Relaxed structures from a DFT study of these cases:
- SiH4 adsorbed on Ge(100)-(2×1), with one H on each dimer atom
- the reaction Ge-H* + SiH4 → Ge-SiH3* + H2 on Ge(100)-(2×1), with one H on each dimer atom
- the reaction SiH4 → SiH3* + H* on Ge(100)-(2×1), with one H on each dimer atom

They can include metastable forms and reference structures, such as a clean host or a free molecule. Learned potentials proposed many of the starting structures, and made any amorphous part.

A slab (Ge56H28Si), relaxed in r2SCAN+rVV10 with the first 32 atoms held:
85
Lattice="11.3135 0 0 0 11.3135 0 0 0 27.5" pbc="T T F"
H 3.677 0.848 6.007
H 9.331 0.846 6
H 4.808 1.98 6.007
H 10.467 1.982 6
H 0.846 3.674 6
H 6.505 3.677 6.007
H 1.982 4.811 6
H 7.637 4.808 6.007
H 3.674 6.503 6
H 9.334 6.505 6.007
H 4.811 7.639 6
H 10.465 7.637 6.007
H 0.848 9.334 6.007
H 6.503 9.331 6
H 1.98 10.465 6.007
H 7.639 10.467 6
Ge 2.828 0 6.937
Ge 8.485 0 6.937
Ge 0 2.828 6.937
Ge 5.657 2.828 6.937
Ge 2.828 5.657 6.937
Ge 8.485 5.657 6.937
Ge 0 8.485 6.937
Ge 5.657 8.485 6.937
Ge 1.414 1.414 8.352
Ge 7.071 1.414 8.352
Ge 4.243 4.243 8.352
Ge 9.899 4.243 8.352
Ge 1.414 7.071 8.352
Ge 7.071 7.071 8.352
Ge 4.243 9.899 8.352
Ge 9.899 9.899 8.352
Ge 11.291 0.022 9.757
Ge 8.507 2.806 9.758
Ge 2.807 2.852 9.757
Ge 0.023 5.635 9.758
Ge 5.634 5.679 9.758
Ge 2.851 8.462 9.758
Ge 8.463 8.507 9.757
Ge 5.679 11.291 9.757
Ge 4.243 1.415 11.081
Ge 7.07 4.242 11.083
Ge 9.9 7.071 11.082
Ge 1.414 9.898 11.082
Ge 9.899 1.414 11.252
Ge 1.418 4.246 11.254
Ge 4.241 7.07 11.256
Ge 7.069 9.898 11.253
Ge 2.829 0 12.441
Ge 5.655 2.829 12.445
Ge 8.485 5.657 12.441
Ge 0.001 8.484 12.445
Ge 0.003 2.831 12.707
Ge 2.83 5.658 12.721
Ge 5.655 8.484 12.715
Ge 8.483 11.311 12.709
Ge 1.498 1.335 13.994
Ge 6.988 1.493 13.997
Ge 4.327 4.158 14.009
Ge 9.821 4.326 13.994
Ge 7.155 6.987 14.001
Ge 1.33 7.156 14.009
Ge 9.979 9.816 13.997
Ge 4.159 9.983 14.001
Ge 5.126 0.531 15.26
Ge 3.359 2.294 15.261
Ge 7.965 3.351 15.251
Ge 6.203 5.114 15.256
Ge 10.779 6.187 15.26
Ge 9.016 7.954 15.26
Ge 2.286 9.031 15.256
Ge 0.523 10.793 15.252
H 2.983 5.809 16.481
H 5.504 0.152 16.702
H 2.973 2.662 16.703
H 8.343 2.976 16.695
H 5.852 5.482 16.708
H 11.148 5.801 16.703
H 8.638 8.332 16.702
H 2.654 8.679 16.708
H 0.148 11.17 16.695
Si 3.179 6.001 17.941
H 4.211 7.037 18.172
H 3.616 4.72 18.546
H 1.898 6.431 18.551

A slab (Ge56H28Si), relaxed in r2SCAN+rVV10 with the first 32 atoms held:
85
Lattice="11.3135 0 0 0 11.3135 0 0 0 27.5" pbc="T T F"
H 3.677 0.848 6.007
H 9.331 0.846 6
H 4.808 1.98 6.007
H 10.467 1.982 6
H 0.846 3.674 6
H 6.505 3.677 6.007
H 1.982 4.811 6
H 7.637 4.808 6.007
H 3.674 6.503 6
H 9.334 6.505 6.007
H 4.811 7.639 6
H 10.465 7.637 6.007
H 0.848 9.334 6.007
H 6.503 9.331 6
H 1.98 10.465 6.007
H 7.639 10.467 6
Ge 2.828 0 6.937
Ge 8.485 0 6.937
Ge 0 2.828 6.937
Ge 5.657 2.828 6.937
Ge 2.828 5.657 6.937
Ge 8.485 5.657 6.937
Ge 0 8.485 6.937
Ge 5.657 8.485 6.937
Ge 1.414 1.414 8.352
Ge 7.071 1.414 8.352
Ge 4.243 4.243 8.352
Ge 9.899 4.243 8.352
Ge 1.414 7.071 8.352
Ge 7.071 7.071 8.352
Ge 4.243 9.899 8.352
Ge 9.899 9.899 8.352
Ge 11.29 0.022 9.758
Ge 8.506 2.806 9.758
Ge 2.808 2.851 9.758
Ge 0.024 5.634 9.757
Ge 5.635 5.678 9.759
Ge 2.851 8.461 9.757
Ge 8.463 8.508 9.758
Ge 5.679 11.293 9.758
Ge 4.244 1.416 11.086
Ge 7.069 4.24 11.087
Ge 9.901 7.072 11.08
Ge 1.413 9.897 11.08
Ge 9.897 1.414 11.254
Ge 1.416 4.243 11.254
Ge 4.242 7.069 11.255
Ge 7.071 9.902 11.254
Ge 8.488 5.657 12.44
Ge 0 8.485 12.444
Ge 2.828 11.311 12.44
Ge 5.655 2.829 12.456
Ge 8.483 0.002 12.718
Ge 0 2.828 12.71
Ge 2.829 5.655 12.719
Ge 5.656 8.486 12.71
Ge 1.495 1.328 13.994
Ge 6.987 1.497 14.016
Ge 4.323 4.16 14.019
Ge 9.819 4.327 13.997
Ge 7.158 6.992 13.993
Ge 1.331 7.155 14.003
Ge 9.983 9.816 14.002
Ge 4.159 9.981 13.998
Ge 5.119 0.524 15.267
Ge 3.35 2.288 15.265
Ge 7.961 3.366 15.265
Ge 6.197 5.134 15.26
Ge 10.782 6.188 15.261
Ge 9.017 7.953 15.259
Ge 2.298 9.018 15.261
Ge 0.533 10.782 15.259
H 5.488 0.13 16.707
H 2.944 2.652 16.703
H 8.357 2.998 16.704
H 5.832 5.542 16.699
H 11.158 5.809 16.704
H 8.634 8.329 16.702
H 2.677 8.642 16.704
H 0.156 11.164 16.701
H 5.646 2.792 17.527
H 4.272 4.336 18.785
Si 5.437 3.423 18.852
H 6.652 4.186 19.223
H 5.183 2.364 19.858

A slab (Ge56H28Si), relaxed in r2SCAN+rVV10 with the first 32 atoms held:
85
Lattice="11.3135 0 0 0 11.3135 0 0 0 27.5" pbc="T T F"
H 3.677 0.848 6.007
H 9.331 0.846 6
H 4.808 1.98 6.007
H 10.467 1.982 6
H 0.846 3.674 6
H 6.505 3.677 6.007
H 1.982 4.811 6
H 7.637 4.808 6.007
H 3.674 6.503 6
H 9.334 6.505 6.007
H 4.811 7.639 6
H 10.465 7.637 6.007
H 0.848 9.334 6.007
H 6.503 9.331 6
H 1.98 10.465 6.007
H 7.639 10.467 6
Ge 2.828 0 6.937
Ge 8.485 0 6.937
Ge 0 2.828 6.937
Ge 5.657 2.828 6.937
Ge 2.828 5.657 6.937
Ge 8.485 5.657 6.937
Ge 0 8.485 6.937
Ge 5.657 8.485 6.937
Ge 1.414 1.414 8.352
Ge 7.071 1.414 8.352
Ge 4.243 4.243 8.352
Ge 9.899 4.243 8.352
Ge 1.414 7.071 8.352
Ge 7.071 7.071 8.352
Ge 4.243 9.899 8.352
Ge 9.899 9.899 8.352
Ge 11.291 0.022 9.758
Ge 8.508 2.806 9.758
Ge 2.805 2.85 9.757
Ge 0.022 5.634 9.758
Ge 5.635 5.679 9.758
Ge 2.85 8.463 9.758
Ge 8.463 8.507 9.758
Ge 5.679 11.292 9.758
Ge 4.242 1.414 11.082
Ge 7.072 4.243 11.084
Ge 9.899 7.07 11.082
Ge 1.415 9.9 11.083
Ge 9.9 1.415 11.256
Ge 1.411 4.239 11.254
Ge 4.243 7.071 11.253
Ge 7.073 9.901 11.253
Ge 2.828 0.002 12.445
Ge 5.657 2.828 12.443
Ge 8.487 5.656 12.447
Ge 0 8.485 12.442
Ge 8.486 0.002 12.715
Ge 11.312 2.827 12.721
Ge 2.826 5.654 12.708
Ge 5.659 8.487 12.71
Ge 1.498 1.33 14.01
Ge 6.987 1.498 14.004
Ge 4.321 4.159 13.997
Ge 9.815 4.326 14.012
Ge 7.154 6.992 13.998
Ge 1.331 7.15 13.996
Ge 9.983 9.815 14.002
Ge 4.163 9.983 13.998
Ge 5.125 0.531 15.262
Ge 3.362 2.298 15.263
Ge 7.939 3.371 15.259
Ge 6.177 5.135 15.253
Ge 10.783 6.192 15.264
Ge 9.016 7.955 15.261
Ge 2.305 9.007 15.253
Ge 0.542 10.768 15.257
H 11.158 2.669 16.5
H 5.503 0.154 16.705
H 2.995 2.682 16.707
H 8.285 3.004 16.712
H 5.801 5.509 16.697
H 11.166 5.827 16.708
H 8.639 8.333 16.704
H 2.679 8.631 16.697
H 0.172 11.118 16.709
Si 10.962 2.476 17.959
H 9.914 1.454 18.188
H 0.923 2.026 18.568
H 10.542 3.762 18.567

A slab (Ge56H28Si), relaxed in r2SCAN+rVV10 with the first 32 atoms held:
85
Lattice="11.3135 0 0 0 11.3135 0 0 0 27.5" pbc="T T F"
H 3.677 0.848 6.007
H 9.331 0.846 6
H 4.808 1.98 6.007
H 10.467 1.982 6
H 0.846 3.674 6
H 6.505 3.677 6.007
H 1.982 4.811 6
H 7.637 4.808 6.007
H 3.674 6.503 6
H 9.334 6.505 6.007
H 4.811 7.639 6
H 10.465 7.637 6.007
H 0.848 9.334 6.007
H 6.503 9.331 6
H 1.98 10.465 6.007
H 7.639 10.467 6
Ge 2.828 0 6.937
Ge 8.485 0 6.937
Ge 0 2.828 6.937
Ge 5.657 2.828 6.937
Ge 2.828 5.657 6.937
Ge 8.485 5.657 6.937
Ge 0 8.485 6.937
Ge 5.657 8.485 6.937
Ge 1.414 1.414 8.352
Ge 7.071 1.414 8.352
Ge 4.243 4.243 8.352
Ge 9.899 4.243 8.352
Ge 1.414 7.071 8.352
Ge 7.071 7.071 8.352
Ge 4.243 9.899 8.352
Ge 9.899 9.899 8.352
Ge 11.29 0.022 9.758
Ge 8.506 2.806 9.758
Ge 2.807 2.851 9.758
Ge 0.023 5.635 9.758
Ge 5.635 5.678 9.759
Ge 2.85 8.462 9.758
Ge 8.463 8.508 9.758
Ge 5.679 11.292 9.758
Ge 4.244 1.416 11.085
Ge 7.069 4.241 11.086
Ge 9.9 7.072 11.08
Ge 1.413 9.898 11.082
Ge 9.898 1.414 11.254
Ge 1.416 4.243 11.254
Ge 4.242 7.07 11.254
Ge 7.071 9.901 11.254
Ge 2.827 -0.001 12.441
Ge 8.486 5.659 12.44
Ge 0 8.485 12.445
Ge 5.656 2.828 12.453
Ge 8.484 0.001 12.718
Ge 0.001 2.828 12.711
Ge 2.83 5.655 12.718
Ge 5.657 8.486 12.711
Ge 1.496 1.33 13.998
Ge 6.987 1.495 14.014
Ge 4.325 4.159 14.014
Ge 9.819 4.329 13.996
Ge 7.156 6.99 13.997
Ge 1.331 7.154 14.003
Ge 9.983 9.816 14.003
Ge 4.158 9.982 13.998
Ge 5.119 0.525 15.267
Ge 3.354 2.292 15.267
Ge 7.959 3.367 15.258
Ge 6.192 5.133 15.264
Ge 10.781 6.189 15.261
Ge 9.016 7.954 15.26
Ge 2.298 9.018 15.261
Ge 0.532 10.782 15.26
H 5.489 0.126 16.706
H 2.959 2.663 16.706
H 8.364 2.993 16.696
H 5.822 5.53 16.703
H 11.157 5.809 16.704
H 8.635 8.33 16.703
H 2.677 8.642 16.703
H 0.155 11.162 16.703
H 5.582 2.832 17.615
H 7.168 1.583 18.946
Si 6.299 2.782 18.912
H 7.124 4.004 19.061
H 5.309 2.71 20.013

A slab (Ge56H28Si), relaxed in r2SCAN+rVV10 with the first 32 atoms held:
85
Lattice="11.3135 0 0 0 11.3135 0 0 0 27.5" pbc="T T F"
H 3.677 0.848 6.007
H 9.331 0.846 6
H 4.808 1.98 6.007
H 10.467 1.982 6
H 0.846 3.674 6
H 6.505 3.677 6.007
H 1.982 4.811 6
H 7.637 4.808 6.007
H 3.674 6.503 6
H 9.334 6.505 6.007
H 4.811 7.639 6
H 10.465 7.637 6.007
H 0.848 9.334 6.007
H 6.503 9.331 6
H 1.98 10.465 6.007
H 7.639 10.467 6
Ge 2.828 0 6.937
Ge 8.485 0 6.937
Ge 0 2.828 6.937
Ge 5.657 2.828 6.937
Ge 2.828 5.657 6.937
Ge 8.485 5.657 6.937
Ge 0 8.485 6.937
Ge 5.657 8.485 6.937
Ge 1.414 1.414 8.352
Ge 7.071 1.414 8.352
Ge 4.243 4.243 8.352
Ge 9.899 4.243 8.352
Ge 1.414 7.071 8.352
Ge 7.071 7.071 8.352
Ge 4.243 9.899 8.352
Ge 9.899 9.899 8.352
Ge 11.29 0.022 9.758
Ge 8.507 2.805 9.758
Ge 2.806 2.851 9.757
Ge 0.022 5.636 9.758
Ge 5.634 5.679 9.758
Ge 2.85 8.463 9.758
Ge 8.463 8.508 9.759
Ge 5.68 11.291 9.758
Ge 4.244 1.415 11.081
Ge 7.07 4.241 11.082
Ge 9.9 7.073 11.084
Ge 1.413 9.899 11.084
Ge 9.897 1.412 11.255
Ge 1.414 4.243 11.253
Ge 4.242 7.071 11.253
Ge 7.073 9.901 11.255
Ge 2.831 0 12.441
Ge 5.657 2.827 12.445
Ge 8.486 5.654 12.44
Ge 11.311 8.488 12.449
Ge 8.485 0 12.722
Ge 11.312 2.828 12.71
Ge 2.827 5.658 12.712
Ge 5.657 8.487 12.711
Ge 1.499 1.332 13.994
Ge 6.987 1.498 14.008
Ge 4.324 4.161 13.999
Ge 9.816 4.324 14
Ge 7.153 6.986 13.994
Ge 1.331 7.154 14.002
Ge 9.981 9.818 14.015
Ge 4.161 9.983 14
Ge 5.12 0.535 15.261
Ge 3.356 2.299 15.257
Ge 7.95 3.366 15.26
Ge 6.186 5.129 15.256
Ge 10.783 6.184 15.26
Ge 9.014 7.944 15.258
Ge 2.301 9.016 15.26
Ge 0.541 10.785 15.258
H 8.564 11.232 16.572
H 5.487 0.159 16.706
H 2.975 2.675 16.699
H 8.327 2.999 16.705
H 5.81 5.51 16.699
H 11.158 5.806 16.703
H 8.62 8.297 16.703
H 2.679 8.64 16.703
H 0.189 11.18 16.703
Si 8.673 11.158 18.051
H 9.676 10.134 18.426
H 9.092 1.165 18.577
H 7.354 10.791 18.62

A slab (Ge56H28Si), relaxed in r2SCAN+rVV10 with the first 32 atoms held:
85
Lattice="11.3135 0 0 0 11.3135 0 0 0 27.5" pbc="T T F"
H 3.677 0.848 6.007
H 9.331 0.846 6
H 4.808 1.98 6.007
H 10.467 1.982 6
H 0.846 3.674 6
H 6.505 3.677 6.007
H 1.982 4.811 6
H 7.637 4.808 6.007
H 3.674 6.503 6
H 9.334 6.505 6.007
H 4.811 7.639 6
H 10.465 7.637 6.007
H 0.848 9.334 6.007
H 6.503 9.331 6
H 1.98 10.465 6.007
H 7.639 10.467 6
Ge 2.828 0 6.937
Ge 8.485 0 6.937
Ge 0 2.828 6.937
Ge 5.657 2.828 6.937
Ge 2.828 5.657 6.937
Ge 8.485 5.657 6.937
Ge 0 8.485 6.937
Ge 5.657 8.485 6.937
Ge 1.414 1.414 8.352
Ge 7.071 1.414 8.352
Ge 4.243 4.243 8.352
Ge 9.899 4.243 8.352
Ge 1.414 7.071 8.352
Ge 7.071 7.071 8.352
Ge 4.243 9.899 8.352
Ge 9.899 9.899 8.352
Ge 11.289 0.022 9.757
Ge 8.506 2.806 9.758
Ge 2.808 2.851 9.758
Ge 0.024 5.635 9.757
Ge 5.635 5.677 9.758
Ge 2.851 8.462 9.757
Ge 8.462 8.509 9.757
Ge 5.679 11.293 9.758
Ge 4.245 1.416 11.086
Ge 7.069 4.24 11.086
Ge 9.9 7.073 11.079
Ge 1.413 9.899 11.078
Ge 9.897 1.414 11.254
Ge 1.417 4.243 11.253
Ge 4.243 7.068 11.253
Ge 7.071 9.902 11.254
Ge 2.825 -0.001 12.437
Ge 8.486 5.66 12.437
Ge 0 8.485 12.442
Ge 5.659 2.826 12.456
Ge 8.484 0.002 12.719
Ge 0.001 2.828 12.708
Ge 2.831 5.654 12.717
Ge 5.657 8.485 12.709
Ge 1.495 1.33 13.995
Ge 6.989 1.496 14.021
Ge 4.327 4.159 14.014
Ge 9.819 4.329 13.989
Ge 7.155 6.99 13.996
Ge 1.331 7.154 14
Ge 9.983 9.816 14.001
Ge 4.156 9.98 13.991
Ge 5.114 0.521 15.26
Ge 3.351 2.291 15.264
Ge 7.965 3.371 15.259
Ge 6.194 5.133 15.264
Ge 10.782 6.187 15.256
Ge 9.017 7.953 15.258
Ge 2.297 9.017 15.257
Ge 0.532 10.782 15.258
H 5.472 0.11 16.699
H 2.957 2.659 16.704
H 8.378 3.012 16.698
H 5.826 5.526 16.704
H 11.159 5.804 16.697
H 8.638 8.329 16.701
H 2.679 8.64 16.698
H 0.156 11.162 16.701
H 5.659 2.826 17.483
H 7.173 1.335 18.643
Si 6.104 2.346 18.814
H 4.95 1.74 19.519
H 6.623 3.496 19.592

A slab (Ge56H26Si), relaxed in r2SCAN+rVV10 with the first 32 atoms held:
83
Lattice="11.3135 0 0 0 11.3135 0 0 0 27.5" pbc="T T F"
H 3.677 0.848 6.007
H 9.331 0.846 6
H 4.808 1.98 6.007
H 10.467 1.982 6
H 0.846 3.674 6
H 6.505 3.677 6.007
H 1.982 4.811 6
H 7.637 4.808 6.007
H 3.674 6.503 6
H 9.334 6.505 6.007
H 4.811 7.639 6
H 10.465 7.637 6.007
H 0.848 9.334 6.007
H 6.503 9.331 6
H 1.98 10.465 6.007
H 7.639 10.467 6
Ge 2.828 0 6.937
Ge 8.485 0 6.937
Ge 0 2.828 6.937
Ge 5.657 2.828 6.937
Ge 2.828 5.657 6.937
Ge 8.485 5.657 6.937
Ge 0 8.485 6.937
Ge 5.657 8.485 6.937
Ge 1.414 1.414 8.352
Ge 7.071 1.414 8.352
Ge 4.243 4.243 8.352
Ge 9.899 4.243 8.352
Ge 1.414 7.071 8.352
Ge 7.071 7.071 8.352
Ge 4.243 9.899 8.352
Ge 9.899 9.899 8.352
Ge 11.291 0.022 9.758
Ge 8.507 2.806 9.757
Ge 2.806 2.851 9.758
Ge 0.023 5.634 9.757
Ge 5.634 5.679 9.759
Ge 2.85 8.463 9.758
Ge 8.463 8.507 9.758
Ge 5.679 11.291 9.758
Ge 4.242 1.413 11.082
Ge 7.071 4.242 11.083
Ge 9.901 7.071 11.082
Ge 1.414 9.899 11.084
Ge 9.899 1.415 11.254
Ge 1.415 4.243 11.254
Ge 4.241 7.072 11.254
Ge 7.07 9.899 11.254
Ge 2.829 0 12.445
Ge 5.657 2.827 12.443
Ge 8.488 5.656 12.441
Ge 0 8.485 12.445
Ge 8.484 0 12.713
Ge 0 2.829 12.713
Ge 2.828 5.658 12.715
Ge 5.655 8.485 12.715
Ge 1.497 1.333 14.001
Ge 6.986 1.496 14.003
Ge 4.329 4.162 13.999
Ge 9.817 4.327 14.003
Ge 7.152 6.982 13.996
Ge 1.33 7.155 14.005
Ge 9.98 9.816 14.001
Ge 4.159 9.983 14.006
Ge 5.123 0.534 15.263
Ge 3.359 2.301 15.26
Ge 7.948 3.365 15.255
Ge 6.18 5.134 15.281
Ge 10.779 6.19 15.263
Ge 9.012 7.954 15.259
Ge 2.293 9.02 15.264
Ge 0.528 10.785 15.259
H 5.501 0.158 16.707
H 2.977 2.674 16.702
H 8.324 2.989 16.7
H 11.156 5.813 16.706
H 8.635 8.335 16.701
H 2.663 8.649 16.709
H 0.151 11.163 16.702
Si 5.631 5.718 17.514
H 4.657 6.84 17.525
H 5.035 4.551 18.212
H 6.86 6.137 18.235

A slab (Ge56H26Si), relaxed in r2SCAN+rVV10 with the first 32 atoms held:
83
Lattice="11.3135 0 0 0 11.3135 0 0 0 27.5" pbc="T T F"
H 3.677 0.848 6.007
H 9.331 0.846 6
H 4.808 1.98 6.007
H 10.467 1.982 6
H 0.846 3.674 6
H 6.505 3.677 6.007
H 1.982 4.811 6
H 7.637 4.808 6.007
H 3.674 6.503 6
H 9.334 6.505 6.007
H 4.811 7.639 6
H 10.465 7.637 6.007
H 0.848 9.334 6.007
H 6.503 9.331 6
H 1.98 10.465 6.007
H 7.639 10.467 6
Ge 2.828 0 6.937
Ge 8.485 0 6.937
Ge 0 2.828 6.937
Ge 5.657 2.828 6.937
Ge 2.828 5.657 6.937
Ge 8.485 5.657 6.937
Ge 0 8.485 6.937
Ge 5.657 8.485 6.937
Ge 1.414 1.414 8.352
Ge 7.071 1.414 8.352
Ge 4.243 4.243 8.352
Ge 9.899 4.243 8.352
Ge 1.414 7.071 8.352
Ge 7.071 7.071 8.352
Ge 4.243 9.899 8.352
Ge 9.899 9.899 8.352
Ge 11.292 0.021 9.759
Ge 8.507 2.806 9.757
Ge 2.806 2.852 9.759
Ge 0.022 5.634 9.758
Ge 5.635 5.68 9.759
Ge 2.85 8.462 9.758
Ge 8.465 8.507 9.759
Ge 5.678 11.291 9.758
Ge 4.242 1.413 11.085
Ge 7.072 4.242 11.086
Ge 9.9 7.072 11.084
Ge 1.413 9.897 11.087
Ge 9.899 1.416 11.254
Ge 1.413 4.244 11.255
Ge 4.243 7.073 11.255
Ge 7.07 9.898 11.255
Ge 2.829 0 12.448
Ge 5.658 2.827 12.446
Ge 8.489 5.655 12.447
Ge -0.001 8.484 12.45
Ge 8.484 0.001 12.715
Ge 11.311 2.83 12.716
Ge 2.828 5.659 12.717
Ge 5.655 8.486 12.717
Ge 1.497 1.334 14.004
Ge 6.986 1.496 14.007
Ge 4.329 4.162 14.002
Ge 9.816 4.327 14.01
Ge 7.152 6.984 14.001
Ge 1.33 7.154 14.011
Ge 9.981 9.816 14.005
Ge 4.16 9.982 14.011
Ge 5.122 0.534 15.271
Ge 3.359 2.302 15.266
Ge 7.948 3.364 15.266
Ge 6.18 5.133 15.285
Ge 10.777 6.192 15.271
Ge 9.01 7.956 15.264
Ge 2.294 9.021 15.27
Ge 0.529 10.786 15.263
H 5.497 0.163 16.716
H 2.979 2.676 16.709
H 8.32 2.988 16.712
H 11.145 5.818 16.717
H 8.633 8.339 16.706
H 2.659 8.656 16.719
H 0.151 11.162 16.706
Si 5.583 5.737 17.499
H 4.53 6.785 17.453
H 5.064 4.557 18.235
H 6.766 6.272 18.219
